Relaxed crystal structures

Ba2Nb2O7 (C2/m), relaxed in HSE06:
{"group": "C2/m", "cell": {"a": 7.969, "b": 10.551, "c": 5.474, "beta": 101.88}, "sites": [["Ba", "4g", 0, 0.3052, 0], ["Nb", "4i", 0.2218, 0, 0.4125], ["O", "2c", 0, 0, 0.5], ["O", "4i", 0.3828, 0, 0.701], ["O", "8j", 0.2379, 0.1415, 0.2289]]}
